Relaxed structures: R-3c LaCuO3(01-12) on Pnma MoO3(100)

1 cell of LaCuO3(01-12) on 2 of MoO3(100), with [01-1-1] along [011]; the film is strained by +1.6% and −4.1% in the plane and +1.5% along its normal. The learned potential PET-MAD placed the film on the substrate, for up to three pairs of terminations. DFT then relaxed up to 6 Å on each side of the interface, with the rest of the substrate held and the rest of the film rigid, and the same atoms of each slab alone.

The interface (6 Cu, 6 La, 12 Mo and 54 O atoms), relaxed in r2SCAN+rVV10:
78
Lattice="3.6869 3.9015 0 -3.6869 3.9015 0 0 0 46.08" pbc="T T F"
O -2.768 4.014 7.024
O 0.919 4.014 7.024
Mo -2.767 4.184 8.681
Mo 0.919 4.184 8.681
O 0.918 2.015 8.897
O 0.918 5.917 8.897
O -0.925 3.886 9.222
O 2.762 3.886 9.222
O -2.769 3.903 11.059
O 0.917 3.903 11.059
O -0.927 1.88 11.358
O -0.927 5.781 11.358
Mo -0.923 3.609 11.586
Mo 2.764 3.609 11.586
O -0.922 3.767 13.251
O 2.765 3.767 13.251
O 0.922 1.817 13.846
O 0.922 5.718 13.846
Mo 0.922 1.651 15.512
Mo 0.922 5.553 15.512
O -2.765 3.819 15.734
O 0.922 3.819 15.734
O -0.922 1.95 16.043
O -0.922 5.852 16.043
O 0.922 1.951 17.863
O 0.922 5.852 17.863
O -0.922 3.984 18.171
O 2.765 3.984 18.171
Mo -0.922 2.25 18.393
Mo -0.922 6.152 18.393
O -0.922 2.085 20.059
O -0.922 5.986 20.059
O -2.765 4.035 20.654
O 0.922 4.035 20.654
Mo -2.765 4.187 22.316
Mo 0.921 4.187 22.315
O 0.93 2.033 22.534
O 0.912 5.935 22.532
O -0.922 3.933 22.895
O 2.765 3.956 22.892
O -2.766 3.878 24.67
O 0.922 3.874 24.674
O -0.927 5.82 25.012
O -0.919 1.919 25.067
Mo -0.923 3.703 25.181
Mo 2.766 3.694 25.184
O 2.771 3.807 26.895
O -0.929 3.897 26.884
O 0.723 2.034 29.168
O 1.106 5.883 29.169
La -0.915 3.921 29.416
La 2.759 4.063 29.417
O -0.927 6.019 30.907
O -2.676 3.96 31.119
Cu 0.925 2.007 31.158
O 0.823 3.958 31.182
Cu 0.907 5.913 31.158
O -0.928 1.898 31.357
O 1.11 1.945 33.108
O 0.71 5.937 33.108
La -0.92 3.953 33.201
La 2.765 3.971 33.171
O -0.938 2.198 34.808
O 1.135 3.907 34.943
Cu 0.91 1.95 35.067
O -3.034 3.904 35.076
Cu 0.897 5.863 35.066
O -0.939 5.518 35.201
O 0.784 1.981 36.919
O 1.024 5.812 36.916
La -0.949 3.872 37.161
La 2.739 3.879 37.171
O -2.767 3.881 38.81
O 0.868 3.881 38.838
O -0.945 5.848 38.753
O -0.945 1.881 38.876
Cu 0.901 1.931 39.072
Cu 0.895 5.829 39.07

The strained slab of R-3c LaCuO3(01-12) alone (6 Cu, 6 La and 18 O atoms), relaxed in r2SCAN+rVV10:
30
Lattice="3.6869 3.9015 0 -3.6869 3.9015 0 0 0 24" pbc="T T F"
O 0.663 2.039 6.929
O 1.149 5.882 6.941
La -0.911 3.877 7.395
La 2.759 4.108 7.39
O -0.93 6.056 8.803
Cu 0.932 2.007 9.1
O -2.642 3.963 9.05
O 0.786 3.953 9.11
Cu 0.896 5.913 9.097
O -0.931 1.862 9.253
O 1.098 1.938 11.107
O 0.712 5.933 11.101
La -0.924 3.957 11.192
La 2.764 3.969 11.156
O -0.941 2.196 12.784
O 1.133 3.905 12.919
Cu 0.908 1.948 13.043
Cu 0.894 5.861 13.042
O -3.036 3.902 13.052
O -0.942 5.516 13.177
O 0.781 1.979 14.895
O 1.021 5.81 14.892
La -0.951 3.87 15.137
La 2.737 3.877 15.147
O -0.947 5.846 16.73
O -2.77 3.879 16.786
O 0.866 3.879 16.814
O -0.948 1.879 16.852
Cu 0.898 1.929 17.048
Cu 0.893 5.827 17.046

The interface (6 Cu, 6 La, 12 Mo and 54 O atoms), relaxed in r2SCAN+rVV10:
78
Lattice="3.6869 3.9015 0 -3.6869 3.9015 0 0 0 46.08" pbc="T T F"
O -2.768 4.014 6.917
O 0.919 4.014 6.917
Mo -2.767 4.184 8.573
Mo 0.919 4.184 8.573
O 0.918 2.015 8.79
O 0.918 5.917 8.79
O -0.925 3.886 9.114
O 2.762 3.886 9.114
O -2.769 3.903 10.951
O 0.917 3.903 10.951
O -0.927 1.88 11.251
O -0.927 5.781 11.251
Mo -0.923 3.609 11.479
Mo 2.764 3.609 11.479
O -0.922 3.767 13.144
O 2.765 3.767 13.144
O 0.922 1.817 13.738
O 0.922 5.718 13.738
Mo 0.922 1.651 15.404
Mo 0.922 5.553 15.404
O -2.765 3.819 15.627
O 0.922 3.819 15.627
O -0.922 1.95 15.935
O -0.922 5.852 15.935
O 0.922 1.951 17.755
O 0.922 5.852 17.755
O -0.922 3.984 18.063
O 2.765 3.984 18.063
Mo -0.922 2.25 18.286
Mo -0.922 6.152 18.286
O -0.922 2.085 19.952
O -0.922 5.986 19.952
O -2.765 4.035 20.546
O 0.922 4.035 20.546
Mo -2.766 4.201 22.207
Mo 0.921 4.201 22.208
O 0.922 2.03 22.431
O 0.921 5.932 22.433
O -0.924 3.91 22.748
O 2.765 3.907 22.748
O 0.924 3.887 24.547
O -2.763 3.889 24.569
O -0.922 1.88 24.886
O -0.917 5.781 24.895
Mo -0.917 3.622 25.089
Mo 2.764 3.623 25.088
O -0.888 3.787 26.763
O 2.735 3.797 26.761
Cu -0.923 3.771 28.974
Cu 2.763 3.768 28.97
O -0.944 1.819 29.216
O -2.767 3.804 29.187
O -0.899 5.721 29.2
O 0.921 3.754 29.299
La 0.921 1.818 30.826
La 0.921 5.724 30.838
O 2.869 3.728 31.096
O -1.035 3.774 31.09
O 0.912 4.041 32.828
O -0.716 1.792 32.969
Cu -0.92 3.735 32.956
Cu 2.747 3.746 32.954
O -1.128 5.685 33.059
O -2.773 3.539 33.217
La 0.905 1.737 34.83
La 0.906 5.653 34.811
O -0.728 3.63 34.907
O 2.551 3.778 34.883
O -2.783 3.902 36.691
O -0.736 5.643 36.826
O -1.146 1.714 36.944
Cu -0.92 3.67 36.879
Cu 2.726 3.679 36.868
O 0.908 3.448 37.157
La 0.89 1.546 38.61
La 0.855 5.683 38.606
O -1.157 3.747 39.006
O 3.021 3.623 39.067

The strained slab of R-3c LaCuO3(01-12) alone (6 Cu, 6 La and 18 O atoms), relaxed in r2SCAN+rVV10:
30
Lattice="3.6869 3.9015 0 -3.6869 3.9015 0 0 0 24" pbc="T T F"
Cu -0.924 3.757 6.955
Cu 2.762 3.755 6.953
O -2.768 3.796 7.147
O -0.949 1.804 7.188
O -0.896 5.705 7.174
O 0.919 3.736 7.268
La 0.92 1.802 8.809
La 0.92 5.711 8.823
O 2.885 3.709 9.11
O -1.056 3.759 9.107
O 0.911 4.025 10.813
O -0.722 1.78 10.967
Cu -0.922 3.722 10.96
Cu 2.747 3.733 10.957
O -1.125 5.674 11.062
O -2.774 3.534 11.233
La 0.903 1.726 12.827
La 0.904 5.641 12.809
O -0.73 3.619 12.904
O 2.549 3.767 12.88
O -2.785 3.89 14.688
O -0.738 5.631 14.823
O -1.148 1.702 14.941
Cu -0.922 3.658 14.876
Cu 2.724 3.667 14.865
O 0.905 3.436 15.155
La 0.888 1.534 16.607
La 0.853 5.671 16.603
O -1.159 3.735 17.003
O 3.019 3.611 17.064
